Relaxed structures from a DFT study of the gas-phase abstraction In(CH3)3 + CH3 → In(CH2)(CH3)2 + CH4

They can include metastable forms and fragments. Learned potentials proposed many of the starting structures.

A free molecule (3 C, 8 H and 1 In atoms, doublet), relaxed in ωB97X-D3(BJ):
12
pbc="F F F"
In -0.122 0.033 -0.003
C -2.167 0.596 -0.137
H -2.507 1.594 -0.446
H -3.003 -0.08 0.095
C 0.337 -1.983 0.579
H 0.191 -2.659 -0.279
H -0.335 -2.322 1.383
H 1.378 -2.088 0.92
C 1.362 1.516 -0.466
H 1.17 1.954 -1.458
H 2.381 1.102 -0.457
H 1.316 2.337 0.268

The reactants' complex (4 C, 12 H and 1 In atoms, doublet), relaxed in ωB97X-D3(BJ):
17
pbc="F F F"
In 0.099 -0.54 0.14
C -1.994 -1.07 0.099
H -2.568 -0.503 0.849
H -2.435 -0.889 -0.894
H -2.12 -2.142 0.326
C 1.021 0.019 2.011
H 1.293 -0.882 2.586
H 0.334 0.614 2.634
H 1.942 0.601 1.849
C 1.33 -0.893 -1.597
H 1.739 -1.918 -1.573
H 0.753 -0.787 -2.529
H 2.184 -0.198 -1.63
C -0.382 2.085 -0.55
H 0.245 2.527 0.228
H 0.017 1.975 -1.562
H -1.459 2.001 -0.387
